Relaxed surfaces of Zn2BeO3 (Cmc21)

Miller indices refer to the conventional cell with roughly a = 9.3 Å, b = 5.4 Å, c = 4.8 Å. A slab's termination, or an adsorbate's site, needn't be the most stable one. Unless it was free, the lattice is the bulk crystal's, which may come from another functional.

A (100) slab (6 Be, 18 O and 12 Zn atoms), relaxed in r2SCAN with the first 12 atoms held:
36
Lattice="4.8566 0 0 0 5.2931 0 0 0 26.3653" pbc="T T F"
Be 2.419 1.821 11.561
O 0.757 2.003 11.561
O 3.185 3.29 11.561
Be 4.847 3.472 11.561
O 2.878 0.986 12.91
O 0.449 4.307 12.91
Zn 0.003 0.931 13.029
Zn 2.431 4.362 13.029
Zn 2.431 1.715 14.685
Zn 0.003 3.578 14.685
O 0.449 1.661 14.804
O 2.878 3.632 14.804
O 3.249 0.593 7.073
O 0.821 4.7 7.073
Be 4.759 0.61 7.294
Be 2.331 4.683 7.294
O 0.457 1.67 8.329
O 2.885 3.623 8.329
Zn 2.428 1.743 8.377
Zn 4.856 3.55 8.377
Zn 4.847 0.922 10.119
Zn 2.419 4.371 10.119
O 2.869 0.995 10.202
O 0.441 4.298 10.202
Be 4.847 0.818 16.143
Be 2.419 4.475 16.143
O 3.184 0.649 16.152
O 0.756 4.644 16.152
O 0.457 1.651 17.505
O 2.886 3.642 17.505
Zn 2.43 1.739 17.64
Zn 0.002 3.554 17.64
Zn 4.731 0.756 19.141
Zn 2.302 4.537 19.141
O 2.887 1.026 19.393
O 0.459 4.267 19.393

A (310) slab (8 Be, 24 O and 16 Zn atoms), relaxed in r2SCAN:
48
Lattice="4.8566 0 0 0 9.1716 0 0 0 23.1909" pbc="T T F"
O 0.434 0.774 6.958
Zn 2.263 0.799 7.32
O 0.45 6.684 7.325
O 0.832 4.051 7.423
Zn 2.304 6.731 7.462
Be 2.314 3.891 7.613
Zn 0.023 2.4 7.889
O 2.916 2.489 7.952
O 3.212 5.125 7.985
Be 0.038 5.304 8.014
Zn 0.005 8.404 8.022
O 2.891 8.402 8.235
O 0.469 5.364 9.678
O 0.463 2.127 9.897
Zn 2.43 2.222 9.903
Zn 2.438 5.347 9.865
Be 2.42 8.469 9.868
O 0.774 8.63 9.919
O 3.203 0.564 10.571
Be 0.015 0.733 10.628
O 2.895 7.082 10.611
Zn 0.023 6.987 10.657
Zn 0.032 3.818 10.784
O 2.903 3.806 10.955
O 0.475 0.791 12.236
Zn 2.46 0.779 12.407
Zn 2.451 6.782 12.534
Be 2.443 3.864 12.563
O 0.775 4.033 12.62
O 0.467 6.686 12.58
Zn 0.002 2.375 13.288
O 2.892 2.47 13.294
O 3.202 5.138 13.272
Be 4.848 5.299 13.323
Zn 0.009 8.421 13.326
O 2.897 8.404 13.513
O 0.462 5.366 14.956
O 0.488 2.108 15.239
Zn 2.433 5.364 15.169
Be 2.466 8.465 15.177
O 0.784 8.644 15.206
Zn 2.451 2.197 15.302
Be 4.742 0.706 15.578
Zn 4.733 7.038 15.729
O 3.261 0.546 15.768
Zn 4.692 3.798 15.87
O 2.879 7.084 15.866
O 2.863 3.823 16.233

A (100) slab (6 Be, 18 O and 12 Zn atoms), relaxed in r2SCAN:
36
Lattice="4.8566 0 0 0 5.2931 0 0 0 26.0575" pbc="T T F"
O 0.456 1.652 7.056
Zn 2.326 1.835 7.147
Zn 4.755 3.458 7.147
O 2.885 3.641 7.056
O 3.19 0.649 8.414
Be 0.001 0.825 8.374
Be 2.429 4.468 8.374
O 0.762 4.644 8.414
O 0.463 1.656 9.777
O 2.891 3.637 9.777
Zn 2.451 1.712 9.919
Zn 0.023 3.581 9.919
Zn 0.02 0.935 11.555
Zn 2.449 4.358 11.555
O 2.894 0.983 11.684
O 0.466 4.31 11.684
Be 2.434 1.821 13.029
O 0.772 2.004 13.029
O 3.2 3.29 13.029
Be 0.006 3.472 13.029
O 2.894 0.983 14.374
O 0.466 4.31 14.374
Zn 0.02 0.935 14.503
Zn 2.449 4.358 14.503
Zn 2.451 1.712 16.138
Zn 0.023 3.581 16.138
O 0.463 1.656 16.28
O 2.891 3.637 16.28
O 3.19 0.649 17.643
O 0.762 4.644 17.643
Be 0.001 0.825 17.684
Be 2.429 4.468 17.684
Zn 2.326 1.835 18.911
Zn 4.755 3.458 18.911
O 0.456 1.652 19.001
O 2.885 3.641 19.001

A (010) slab (8 Be, 24 O and 16 Zn atoms), relaxed in r2SCAN:
48
Lattice="4.8566 0 0 0 9.1827 0 0 0 23.2401" pbc="T T F"
O 3.239 0 7.077
O 2.878 3.252 7.324
O 2.878 5.931 7.324
Be 4.664 0 7.53
Zn 4.72 3.097 7.515
Zn 4.72 6.086 7.515
Zn 2.435 1.495 7.923
Zn 2.435 7.688 7.923
O 0.479 1.338 7.998
O 0.479 7.845 7.998
Be 2.441 4.591 8.076
O 0.767 4.591 8.321
O 3.22 4.591 9.634
Be 0.005 4.591 9.848
O 2.902 1.349 9.941
O 2.902 7.834 9.941
Zn 0.01 1.468 9.969
Zn 0.01 7.715 9.969
O 0.481 3.243 10.642
O 0.481 5.939 10.642
Zn 2.463 3.114 10.66
Zn 2.463 6.068 10.66
Be 2.454 0 10.759
O 0.793 0 10.988
O 3.221 0 12.252
Be 0.026 0 12.481
Zn 0.035 3.114 12.58
O 2.909 3.243 12.598
O 2.909 5.939 12.598
Zn 0.035 6.068 12.58
O 0.473 1.349 13.299
Zn 2.439 1.468 13.271
Zn 2.439 7.715 13.271
O 0.473 7.834 13.299
Be 2.434 4.591 13.392
O 0.792 4.591 13.606
O 3.195 4.591 14.919
O 2.908 1.338 15.242
Be 0.012 4.591 15.164
O 2.908 7.845 15.242
Zn 0.007 1.495 15.317
Zn 0.007 7.688 15.317
Be 2.236 0 15.711
Zn 2.292 3.097 15.725
Zn 2.292 6.086 15.725
O 0.449 3.252 15.916
O 0.449 5.931 15.916
O 0.811 0 16.163

A (110) slab (6 Be, 18 O and 12 Zn atoms), relaxed in r2SCAN:
36
Lattice="4.8566 0 0 0 5.2995 0 0 0 26.5831" pbc="T T F"
O 3.254 2.995 7.071
O 0.464 4.662 7.181
Zn 2.322 4.594 7.278
Be 4.698 3.28 7.443
O 0.486 2.339 8.544
Zn 2.45 2.196 8.631
Zn 0.005 0.446 8.715
O 2.891 0.318 8.863
O 2.888 3.298 10.246
Zn 0.014 3.193 10.288
Be 2.426 4.885 10.277
O 0.764 5.001 10.419
O 3.196 0.327 11.543
Be 0.003 0.419 11.699
O 0.462 2.002 11.778
Zn 2.444 2.131 11.764
O 0.46 4.957 13.096
Zn 2.441 4.883 13.201
Zn 0.013 3.059 13.383
O 2.888 2.986 13.487
Zn 0.015 0.512 14.819
O 2.89 0.641 14.805
Be 2.431 2.225 14.884
O 0.767 2.316 15.04
O 3.192 2.942 16.165
Be 4.854 3.058 16.306
O 0.46 4.645 16.337
Zn 2.442 4.749 16.296
O 0.463 2.325 17.72
Zn 2.434 2.197 17.868
O 2.914 0.305 18.039
Zn 0.022 0.447 17.952
Be 2.27 4.663 19.14
Zn 4.75 3.349 19.305
O 2.893 3.281 19.402
O 0.826 4.948 19.512
